Relaxed surfaces of PdGa6 (Cmcm)

Miller indices refer to the conventional cell with roughly a = 7.5 Å, b = 8.4 Å, c = 8.1 Å. A slab's termination, or an adsorbate's site, needn't be the most stable one. Unless it was free, the lattice is the bulk crystal's, which may come from another functional.

A (110) slab with CO added as an adsorbate (1 C, 24 Ga, 1 O and 4 Pd atoms), relaxed in RPBE with the first 19 atoms held:
30
Lattice="5.6622 0 0 0 8.3152 0 0 0 24.6818" pbc="T T F"
Ga 0.535 2.079 6.353
Ga 2.082 4.401 6.533
Ga 2.082 8.071 6.533
Ga 4.787 4.244 7.064
Ga 4.787 8.229 7.064
Pd 0.766 6.236 7.853
Ga 2.582 2.079 8.215
Ga 3.374 6.236 8.567
Pd 5.028 2.079 9.017
Ga 1.046 0.074 9.341
Ga 1.046 4.084 9.341
Ga 3.695 0.123 10.143
Ga 3.695 4.035 10.143
Ga 5.432 6.236 10.566
Ga 5.536 2.079 11.616
Ga 1.61 4.281 12.039
Ga 1.61 8.192 12.039
Ga 4.259 4.231 12.84
Ga 4.259 8.241 12.84
Pd 0.275 6.236 13.17
Ga 1.977 2.079 13.677
Ga 2.699 6.236 14.03
Pd 4.604 2.079 14.248
Ga 0.564 0.092 15.12
Ga 0.564 4.065 15.12
Ga 3.278 0.403 15.813
Ga 3.278 3.755 15.813
Ga 4.752 6.236 15.828
C 3.129 2.079 17.49
O 3.234 2.079 18.652

A (110) slab with CO added as an adsorbate (1 C, 24 Ga, 1 O and 4 Pd atoms), relaxed in RPBE with the first 19 atoms held:
30
Lattice="5.6622 0 0 0 8.3152 0 0 0 24.6818" pbc="T T F"
Ga 0.535 2.079 6.353
Ga 2.082 4.401 6.533
Ga 2.082 8.071 6.533
Ga 4.787 4.244 7.064
Ga 4.787 8.229 7.064
Pd 0.766 6.236 7.853
Ga 2.582 2.079 8.215
Ga 3.374 6.236 8.567
Pd 5.028 2.079 9.017
Ga 1.046 0.074 9.341
Ga 1.046 4.084 9.341
Ga 3.695 0.123 10.143
Ga 3.695 4.035 10.143
Ga 5.432 6.236 10.566
Ga 5.536 2.079 11.616
Ga 1.61 4.281 12.039
Ga 1.61 8.192 12.039
Ga 4.259 4.231 12.84
Ga 4.259 8.241 12.84
Pd 0.278 6.237 13.162
Ga 1.932 2.079 13.635
Ga 2.721 6.235 13.973
Pd 4.557 2.079 14.339
Ga 0.522 0.101 15.153
Ga 0.523 4.056 15.153
Ga 3.229 0.252 15.649
Ga 3.23 3.904 15.652
Ga 4.777 6.236 15.809
C 3.903 1.799 19.606
O 4.831 1.767 20.267

A (110) slab (24 Ga and 4 Pd atoms), relaxed in RPBE with the first 19 atoms held:
28
Lattice="5.6622 0 0 0 8.3152 0 0 0 24.6818" pbc="T T F"
Ga 0.535 2.079 6.353
Ga 2.082 4.401 6.533
Ga 2.082 8.071 6.533
Ga 4.787 4.244 7.064
Ga 4.787 8.229 7.064
Pd 0.766 6.236 7.853
Ga 2.582 2.079 8.215
Ga 3.374 6.236 8.567
Pd 5.028 2.079 9.017
Ga 1.046 0.074 9.341
Ga 1.046 4.084 9.341
Ga 3.695 0.123 10.143
Ga 3.695 4.035 10.143
Ga 5.432 6.236 10.566
Ga 5.536 2.079 11.616
Ga 1.61 4.281 12.039
Ga 1.61 8.192 12.039
Ga 4.259 4.231 12.84
Ga 4.259 8.241 12.84
Pd 0.278 6.237 13.162
Ga 1.932 2.079 13.635
Ga 2.721 6.235 13.973
Pd 4.557 2.079 14.339
Ga 0.522 0.101 15.153
Ga 0.523 4.056 15.153
Ga 3.229 0.252 15.649
Ga 3.23 3.904 15.652
Ga 4.777 6.236 15.809

A (110) slab with CO2H added as an adsorbate (1 C, 24 Ga, 1 H, 2 O and 4 Pd atoms), relaxed in RPBE with the first 19 atoms held:
32
Lattice="5.6622 0 0 0 8.3152 0 0 0 24.6818" pbc="T T F"
Ga 0.535 2.079 6.353
Ga 2.082 4.401 6.533
Ga 2.082 8.071 6.533
Ga 4.787 4.244 7.064
Ga 4.787 8.229 7.064
Pd 0.766 6.236 7.853
Ga 2.582 2.079 8.215
Ga 3.374 6.236 8.567
Pd 5.028 2.079 9.017
Ga 1.046 0.074 9.341
Ga 1.046 4.084 9.341
Ga 3.695 0.123 10.143
Ga 3.695 4.035 10.143
Ga 5.432 6.236 10.566
Ga 5.536 2.079 11.616
Ga 1.61 4.281 12.039
Ga 1.61 8.192 12.039
Ga 4.259 4.231 12.84
Ga 4.259 8.241 12.84
Pd 0.26 6.239 13.191
Ga 1.953 2.099 13.67
Ga 2.674 6.173 14.064
Pd 4.573 2.09 14.301
Ga 0.535 0.081 15.134
Ga 0.568 4.097 15.108
Ga 3.245 0.348 15.722
Ga 3.317 3.825 15.797
Ga 4.744 6.234 15.829
C 3.06 2.861 17.663
O 3.002 1.629 17.792
O 2.933 3.657 18.759
H 2.808 3.069 19.538

A (110) slab with CO2H added as an adsorbate (1 C, 24 Ga, 1 H, 2 O and 4 Pd atoms), relaxed in RPBE with the first 19 atoms held:
32
Lattice="5.6622 0 0 0 8.3152 0 0 0 24.6818" pbc="T T F"
Ga 0.535 2.079 6.353
Ga 2.082 4.401 6.533
Ga 2.082 8.071 6.533
Ga 4.787 4.244 7.064
Ga 4.787 8.229 7.064
Pd 0.766 6.236 7.853
Ga 2.582 2.079 8.215
Ga 3.374 6.236 8.567
Pd 5.028 2.079 9.017
Ga 1.046 0.074 9.341
Ga 1.046 4.084 9.341
Ga 3.695 0.123 10.143
Ga 3.695 4.035 10.143
Ga 5.432 6.236 10.566
Ga 5.536 2.079 11.616
Ga 1.61 4.281 12.039
Ga 1.61 8.192 12.039
Ga 4.259 4.231 12.84
Ga 4.259 8.241 12.84
Pd 0.271 6.228 13.146
Ga 1.951 2.04 13.679
Ga 2.651 6.353 14.108
Pd 4.548 2.057 14.347
Ga 0.569 0.095 15.127
Ga 0.507 4.028 15.172
Ga 3.218 3.931 15.583
Ga 3.347 0.293 15.838
Ga 4.819 6.24 15.768
C 2.78 0.653 17.839
O 1.594 0.722 18.122
H 4.613 0.739 18.449
O 3.713 0.825 18.82

A (110) slab with H added as an adsorbate (24 Ga, 1 H and 4 Pd atoms), relaxed in RPBE with the first 19 atoms held:
29
Lattice="5.6622 0 0 0 8.3152 0 0 0 24.6818" pbc="T T F"
Ga 0.535 2.079 6.353
Ga 2.082 4.401 6.533
Ga 2.082 8.071 6.533
Ga 4.787 4.244 7.064
Ga 4.787 8.229 7.064
Pd 0.766 6.236 7.853
Ga 2.582 2.079 8.215
Ga 3.374 6.236 8.567
Pd 5.028 2.079 9.017
Ga 1.046 0.074 9.341
Ga 1.046 4.084 9.341
Ga 3.695 0.123 10.143
Ga 3.695 4.035 10.143
Ga 5.432 6.236 10.566
Ga 5.536 2.079 11.616
Ga 1.61 4.281 12.039
Ga 1.61 8.192 12.039
Ga 4.259 4.231 12.84
Ga 4.259 8.241 12.84
Pd 0.272 6.227 13.144
Ga 1.944 2.036 13.69
Ga 2.646 6.38 14.133
Pd 4.54 2.05 14.335
Ga 0.56 0.09 15.119
Ga 0.509 4.022 15.163
Ga 3.219 3.918 15.587
Ga 4.827 6.232 15.763
Ga 3.347 0.311 15.856
H 3.069 0.503 17.411

A (110) slab with H added as an adsorbate (24 Ga, 1 H and 4 Pd atoms), relaxed in RPBE with the first 19 atoms held:
29
Lattice="5.6622 0 0 0 8.3152 0 0 0 24.6818" pbc="T T F"
Ga 0.535 2.079 6.353
Ga 2.082 4.401 6.533
Ga 2.082 8.071 6.533
Ga 4.787 4.244 7.064
Ga 4.787 8.229 7.064
Pd 0.766 6.236 7.853
Ga 2.582 2.079 8.215
Ga 3.374 6.236 8.567
Pd 5.028 2.079 9.017
Ga 1.046 0.074 9.341
Ga 1.046 4.084 9.341
Ga 3.695 0.123 10.143
Ga 3.695 4.035 10.143
Ga 5.432 6.236 10.566
Ga 5.536 2.079 11.616
Ga 1.61 4.281 12.039
Ga 1.61 8.192 12.039
Ga 4.259 4.231 12.84
Ga 4.259 8.241 12.84
Pd 0.319 6.228 13.21
Ga 1.988 2.085 13.597
Ga 2.797 6.237 13.974
Pd 4.551 2.091 14.359
Ga 0.613 4.097 14.944
Ga 0.536 0.148 15.152
Ga 3.213 0.282 15.648
Ga 4.809 6.32 15.824
Ga 3.642 3.945 15.856
H 1.927 3.994 16.221

A (100) slab (36 Ga and 6 Pd atoms), relaxed in r2SCAN:
42
Lattice="8.2257 0 0 0 8.6599 0 0 0 23.9435" pbc="T T F"
Ga 0 0 7.283
Ga 4.113 0 7.283
Ga 6.169 1.586 7.435
Ga 2.056 7.074 7.435
Ga 0.278 2.948 8.099
Ga 3.835 2.948 8.099
Ga 4.391 5.712 8.099
Ga 7.948 5.712 8.099
Pd 2.056 1.092 8.584
Pd 6.169 7.568 8.584
Ga 0 0 9.97
Ga 4.113 0 9.97
Ga 6.169 1.795 10.013
Ga 2.056 6.865 10.013
Ga 0 4.33 10.528
Ga 4.113 4.33 10.528
Ga 2.056 2.632 10.574
Ga 6.169 6.028 10.574
Ga 4.24 1.733 11.972
Ga 8.098 1.733 11.972
Pd 6.169 3.528 11.972
Pd 2.056 5.132 11.972
Ga 0.128 6.927 11.972
Ga 3.985 6.927 11.972
Ga 2.056 2.632 13.369
Ga 0 4.33 13.416
Ga 4.113 4.33 13.416
Ga 6.169 6.028 13.369
Ga 6.169 1.795 13.93
Ga 2.056 6.865 13.93
Ga 0 0 13.974
Ga 4.113 0 13.974
Pd 2.056 1.092 15.36
Pd 6.169 7.568 15.36
Ga 0.278 2.948 15.845
Ga 3.835 2.948 15.845
Ga 4.391 5.712 15.845
Ga 7.948 5.712 15.845
Ga 6.169 1.586 16.509
Ga 2.056 7.074 16.509
Ga 0 0 16.661
Ga 4.113 0 16.661
